Relaxed structures from a DFT study of CH3 adsorbed on amorphous Al2O3 with 7.2 OH per nm²

They can include metastable forms and reference structures, such as a clean host or a free molecule. Learned potentials proposed many of the starting structures, and made any amorphous part.

A slab (Al36CH17O61, net moment 1 μB), relaxed in r2SCAN+rVV10 with the first 52 atoms held:
115
Lattice="10.3634 0 0 -0.0736 10.699 0 0 0 29" pbc="T T F"
H 0.559 4.656 5
H 9.607 0.713 5.199
H 5.632 10.403 5.731
O 0.467 5.129 5.829
O 9.748 10.666 5.761
H 9.216 6.821 6.071
O 5.081 10.394 6.52
H 5.85 3.325 6.611
H 1.074 0.032 6.696
O 8.667 6.339 6.703
O 9.895 2.857 6.856
O 7.309 9.059 6.923
O 7.394 1.112 7.008
O 5.21 2.731 7.013
O 2.407 3.369 7.13
Al 9.449 4.684 7.081
Al 1.776 5.05 7.104
O 2.843 6.349 7.106
Al 8.641 10.293 7.097
O 1.708 0.529 7.281
Al 1.059 2.227 7.485
Al 5.694 1.061 7.626
O 7.882 4.029 7.639
O 9.609 8.793 7.656
Al 8.473 2.212 7.85
Al 5.698 9.097 7.78
Al 8.071 7.673 7.858
O 3.776 9.044 8.201
Al 3.864 3.176 8.336
O 0.419 4.942 8.326
O 9.387 0.712 8.424
Al 3.141 7.388 8.432
O 4.031 1.361 8.509
O 6.329 7.542 8.528
Al 2.936 10.63 8.5
O 5.972 10.427 8.972
Al 6.879 4.149 9.114
O 0.801 2.328 9.245
O 5.134 4.168 9.174
Al 10.305 8.272 9.16
O 1.593 7.613 9.329
O 9.011 7.104 9.36
O 7.605 2.534 9.503
O 2.728 4.054 9.619
Al 0.226 0.58 9.739
O 4.096 6.629 9.674
Al 0.954 4.024 9.782
O 1.936 10.629 9.955
O 7.274 5.504 10.122
Al 5.875 6.843 10.183
O 9.971 9.604 10.252
Al 4.009 4.947 10.604
Al 5.89 10.122 10.643
Al 8.888 5.937 10.711
O 10.05 4.545 10.954
Al 8.022 1.817 11.086
Al 1.99 7.265 11.08
O 9.749 1.327 11.212
O 6.373 8.448 11.195
O 4.39 10.534 11.501
O 6.89 0.558 11.576
O 2.477 5.647 11.567
O 5.233 5.973 11.617
O 0.266 7.42 11.659
Al 2.554 10.395 11.687
O 4.519 3.563 11.761
Al 10.095 9.124 11.897
O 2.738 8.531 12.059
O 7.657 3.123 12.186
O 2.309 1.427 12.325
O 8.603 5.926 12.528
O 0.882 10.223 12.532
Al 0.401 1.202 12.712
Al 3.499 2.587 12.828
Al 6.023 3.331 12.769
Al 9.643 4.354 12.812
Al 7.065 8.496 12.876
Al 5.347 0.232 13.043
O 8.814 8.624 12.96
Al 2.266 5.349 13.308
Al 5.138 6.136 13.321
O 0.293 2.909 13.355
Al 9.963 7.027 13.444
O 5.078 1.911 13.494
O 0.545 5.497 13.526
H 1.238 3.251 13.656
O 2.624 3.733 13.798
O 6.486 7.147 13.825
O 6.62 9.987 13.786
O 9.403 0.911 13.926
O 6.043 4.706 13.897
O 3.497 6.558 13.876
Al 2.854 8.326 13.927
O 3.887 9.984 13.908
Al 7.633 5.629 14.184
O 0.995 8.033 14.161
O 8.656 4.132 14.366
Al 8.046 10.644 14.65
Al 9.177 2.504 14.867
O 8.899 6.767 14.94
H 3.896 10.052 14.879
H 0.853 8.321 15.071
H 8.618 7.616 15.342
O 7.618 1.551 15.369
O 3.016 8.596 15.69
O 8.472 9.416 15.806
H 7.015 1.755 16.083
O 10.095 2.468 16.32
H 3.056 7.841 16.275
H 0.404 3.125 16.492
H 5.995 4.869 16.588
H 9.007 9.675 16.558
C 6.84 5.534 16.684
H 6.665 6.6 16.746
H 7.802 5.138 16.978

A slab (Al36CH17O61, net moment 1 μB), relaxed in r2SCAN+rVV10 with the first 52 atoms held:
115
Lattice="10.3634 0 0 -0.0736 10.699 0 0 0 29" pbc="T T F"
H 0.559 4.656 5
H 9.607 0.713 5.199
H 5.632 10.403 5.731
O 0.467 5.129 5.829
O 9.748 10.666 5.761
H 9.216 6.821 6.071
O 5.081 10.394 6.52
H 5.85 3.325 6.611
H 1.074 0.032 6.696
O 8.667 6.339 6.703
O 9.895 2.857 6.856
O 7.309 9.059 6.923
O 7.394 1.112 7.008
O 5.21 2.731 7.013
O 2.407 3.369 7.13
Al 9.449 4.684 7.081
Al 1.776 5.05 7.104
O 2.843 6.349 7.106
Al 8.641 10.293 7.097
O 1.708 0.529 7.281
Al 1.059 2.227 7.485
Al 5.694 1.061 7.626
O 7.882 4.029 7.639
O 9.609 8.793 7.656
Al 8.473 2.212 7.85
Al 5.698 9.097 7.78
Al 8.071 7.673 7.858
O 3.776 9.044 8.201
Al 3.864 3.176 8.336
O 0.419 4.942 8.326
O 9.387 0.712 8.424
Al 3.141 7.388 8.432
O 4.031 1.361 8.509
O 6.329 7.542 8.528
Al 2.936 10.63 8.5
O 5.972 10.427 8.972
Al 6.879 4.149 9.114
O 0.801 2.328 9.245
O 5.134 4.168 9.174
Al 10.305 8.272 9.16
O 1.593 7.613 9.329
O 9.011 7.104 9.36
O 7.605 2.534 9.503
O 2.728 4.054 9.619
Al 0.226 0.58 9.739
O 4.096 6.629 9.674
Al 0.954 4.024 9.782
O 1.936 10.629 9.955
O 7.274 5.504 10.122
Al 5.875 6.843 10.183
O 9.971 9.604 10.252
Al 4.009 4.947 10.604
Al 5.89 10.122 10.642
Al 8.888 5.937 10.711
O 10.049 4.545 10.954
Al 8.022 1.816 11.086
Al 1.99 7.265 11.08
O 9.748 1.327 11.212
O 6.373 8.448 11.195
O 4.39 10.534 11.501
O 6.89 0.558 11.576
O 2.477 5.647 11.567
O 5.234 5.973 11.618
O 0.266 7.42 11.659
Al 2.554 10.395 11.687
O 4.519 3.563 11.762
Al 10.095 9.124 11.897
O 2.738 8.531 12.059
O 7.656 3.123 12.186
O 2.309 1.427 12.325
O 8.603 5.926 12.528
O 0.881 10.222 12.532
Al 0.401 1.202 12.713
Al 3.498 2.587 12.829
Al 6.023 3.331 12.769
Al 9.643 4.354 12.811
Al 7.064 8.496 12.876
Al 5.347 0.232 13.043
O 8.814 8.624 12.96
Al 2.265 5.349 13.308
Al 5.137 6.136 13.321
O 0.292 2.909 13.355
Al 9.962 7.026 13.444
O 5.078 1.911 13.494
O 0.545 5.497 13.526
H 1.237 3.251 13.656
O 2.623 3.733 13.798
O 6.487 7.147 13.824
O 6.62 9.987 13.787
O 9.404 0.911 13.928
O 6.043 4.706 13.897
O 3.497 6.558 13.876
Al 2.855 8.326 13.927
O 3.888 9.982 13.908
Al 7.633 5.63 14.183
O 0.995 8.032 14.161
O 8.656 4.132 14.364
Al 8.046 10.644 14.651
Al 9.178 2.505 14.867
O 8.898 6.767 14.94
H 3.898 10.051 14.879
H 0.853 8.321 15.071
H 8.618 7.615 15.342
O 7.618 1.553 15.366
O 3.017 8.596 15.69
O 8.471 9.416 15.807
H 7 1.764 16.064
O 10.092 2.473 16.321
H 3.053 7.843 16.277
H 0.412 3.12 16.485
H 5.989 4.883 16.599
H 9.003 9.675 16.562
C 6.85 5.528 16.695
H 6.7 6.596 16.788
H 7.811 5.105 16.953

A slab (Al36CH17O61, net moment 1 μB), relaxed in r2SCAN+rVV10 with the first 52 atoms held:
115
Lattice="10.3634 0 0 -0.0736 10.699 0 0 0 29" pbc="T T F"
H 0.559 4.656 5
H 9.607 0.713 5.199
H 5.632 10.403 5.731
O 0.467 5.129 5.829
O 9.748 10.666 5.761
H 9.216 6.821 6.071
O 5.081 10.394 6.52
H 5.85 3.325 6.611
H 1.074 0.032 6.696
O 8.667 6.339 6.703
O 9.895 2.857 6.856
O 7.309 9.059 6.923
O 7.394 1.112 7.008
O 5.21 2.731 7.013
O 2.407 3.369 7.13
Al 9.449 4.684 7.081
Al 1.776 5.05 7.104
O 2.843 6.349 7.106
Al 8.641 10.293 7.097
O 1.708 0.529 7.281
Al 1.059 2.227 7.485
Al 5.694 1.061 7.626
O 7.882 4.029 7.639
O 9.609 8.793 7.656
Al 8.473 2.212 7.85
Al 5.698 9.097 7.78
Al 8.071 7.673 7.858
O 3.776 9.044 8.201
Al 3.864 3.176 8.336
O 0.419 4.942 8.326
O 9.387 0.712 8.424
Al 3.141 7.388 8.432
O 4.031 1.361 8.509
O 6.329 7.542 8.528
Al 2.936 10.63 8.5
O 5.972 10.427 8.972
Al 6.879 4.149 9.114
O 0.801 2.328 9.245
O 5.134 4.168 9.174
Al 10.305 8.272 9.16
O 1.593 7.613 9.329
O 9.011 7.104 9.36
O 7.605 2.534 9.503
O 2.728 4.054 9.619
Al 0.226 0.58 9.739
O 4.096 6.629 9.674
Al 0.954 4.024 9.782
O 1.936 10.629 9.955
O 7.274 5.504 10.122
Al 5.875 6.843 10.183
O 9.971 9.604 10.252
Al 4.009 4.947 10.604
Al 5.89 10.122 10.643
Al 8.888 5.937 10.711
O 10.05 4.545 10.954
Al 8.022 1.817 11.086
Al 1.991 7.266 11.08
O 9.749 1.327 11.212
O 6.373 8.448 11.195
O 4.39 10.534 11.501
O 6.89 0.558 11.577
O 2.477 5.648 11.567
O 5.234 5.973 11.617
O 0.267 7.42 11.66
Al 2.554 10.395 11.687
O 4.519 3.563 11.761
Al 10.095 9.124 11.897
O 2.739 8.531 12.059
O 7.656 3.123 12.186
O 2.31 1.427 12.325
O 8.603 5.926 12.528
O 0.882 10.223 12.532
Al 0.401 1.202 12.712
Al 3.499 2.587 12.829
Al 6.023 3.332 12.769
Al 9.645 4.354 12.811
Al 7.065 8.497 12.876
Al 5.349 0.232 13.043
O 8.815 8.625 12.96
Al 2.267 5.349 13.309
Al 5.138 6.137 13.321
O 0.294 2.909 13.353
Al 9.964 7.027 13.444
O 5.079 1.911 13.494
O 0.546 5.497 13.526
H 1.238 3.251 13.656
O 2.625 3.733 13.799
O 6.487 7.147 13.825
O 6.622 9.988 13.787
O 9.404 0.912 13.926
O 6.044 4.706 13.897
O 3.498 6.559 13.876
Al 2.856 8.327 13.927
O 3.89 9.983 13.908
Al 7.634 5.629 14.184
O 0.996 8.033 14.162
O 8.657 4.131 14.365
Al 8.049 10.643 14.651
Al 9.18 2.505 14.868
O 8.9 6.767 14.94
H 3.9 10.051 14.879
H 0.854 8.321 15.072
H 8.619 7.615 15.342
O 7.622 1.55 15.373
O 3.018 8.596 15.69
O 8.475 9.415 15.806
H 7.02 1.753 16.087
O 10.1 2.471 16.318
H 3.056 7.84 16.275
H 0.415 3.125 16.484
H 6.014 4.846 16.592
H 9.008 9.673 16.561
C 6.847 5.527 16.686
H 6.653 6.59 16.745
H 7.817 5.15 16.977

A slab (Al36CH17O61, net moment 1 μB), relaxed in r2SCAN+rVV10 with the first 52 atoms held:
115
Lattice="10.3634 0 0 -0.0736 10.699 0 0 0 29" pbc="T T F"
H 0.559 4.656 5
H 9.607 0.713 5.199
H 5.632 10.403 5.731
O 0.467 5.129 5.829
O 9.748 10.666 5.761
H 9.216 6.821 6.071
O 5.081 10.394 6.52
H 5.85 3.325 6.611
H 1.074 0.032 6.696
O 8.667 6.339 6.703
O 9.895 2.857 6.856
O 7.309 9.059 6.923
O 7.394 1.112 7.008
O 5.21 2.731 7.013
O 2.407 3.369 7.13
Al 9.449 4.684 7.081
Al 1.776 5.05 7.104
O 2.843 6.349 7.106
Al 8.641 10.293 7.097
O 1.708 0.529 7.281
Al 1.059 2.227 7.485
Al 5.694 1.061 7.626
O 7.882 4.029 7.639
O 9.609 8.793 7.656
Al 8.473 2.212 7.85
Al 5.698 9.097 7.78
Al 8.071 7.673 7.858
O 3.776 9.044 8.201
Al 3.864 3.176 8.336
O 0.419 4.942 8.326
O 9.387 0.712 8.424
Al 3.141 7.388 8.432
O 4.031 1.361 8.509
O 6.329 7.542 8.528
Al 2.936 10.63 8.5
O 5.972 10.427 8.972
Al 6.879 4.149 9.114
O 0.801 2.328 9.245
O 5.134 4.168 9.174
Al 10.305 8.272 9.16
O 1.593 7.613 9.329
O 9.011 7.104 9.36
O 7.605 2.534 9.503
O 2.728 4.054 9.619
Al 0.226 0.58 9.739
O 4.096 6.629 9.674
Al 0.954 4.024 9.782
O 1.936 10.629 9.955
O 7.274 5.504 10.122
Al 5.875 6.843 10.183
O 9.971 9.604 10.252
Al 4.009 4.947 10.604
Al 5.887 10.125 10.643
Al 8.892 5.933 10.699
O 10.05 4.543 10.95
Al 8.017 1.818 11.088
Al 1.988 7.266 11.082
O 9.745 1.329 11.211
O 6.37 8.45 11.192
O 4.388 10.533 11.506
O 6.891 0.555 11.575
O 2.475 5.648 11.567
O 5.235 5.971 11.62
O 0.263 7.419 11.657
Al 2.55 10.395 11.689
O 4.516 3.567 11.769
Al 10.093 9.122 11.897
O 2.731 8.533 12.063
O 7.64 3.126 12.183
O 2.308 1.425 12.326
O 8.607 5.923 12.51
O 0.876 10.224 12.534
Al 0.397 1.203 12.714
Al 3.493 2.588 12.832
Al 6.014 3.33 12.783
Al 9.662 4.351 12.804
Al 7.06 8.503 12.872
O 8.812 8.613 12.958
Al 5.339 0.229 13.052
O 0.3 2.913 13.341
Al 2.263 5.354 13.312
Al 5.128 6.139 13.325
Al 9.954 7.033 13.449
O 5.071 1.91 13.498
O 0.54 5.505 13.521
H 1.24 3.249 13.66
O 2.625 3.739 13.8
O 6.49 7.142 13.807
O 6.62 9.989 13.786
O 9.398 0.921 13.927
O 6.046 4.712 13.918
O 3.491 6.565 13.872
Al 2.843 8.33 13.935
O 3.885 9.98 13.916
Al 7.64 5.625 14.095
O 0.975 8.035 14.166
O 8.656 4.135 14.349
Al 8.043 10.65 14.655
Al 9.17 2.509 14.872
O 8.858 6.735 14.943
H 3.89 10.053 14.888
H 0.83 8.354 15.065
H 8.575 7.583 15.345
O 7.604 1.557 15.361
O 2.996 8.598 15.692
O 8.489 9.412 15.788
H 7.005 1.763 16.078
H 0.552 5.633 16.225
O 10.121 2.458 16.295
H 2.191 4.727 16.277
H 2.938 7.841 16.276
H 0.258 3.218 16.596
H 8.985 9.664 16.569
C 1.465 5.378 16.746
H 1.639 5.737 17.75
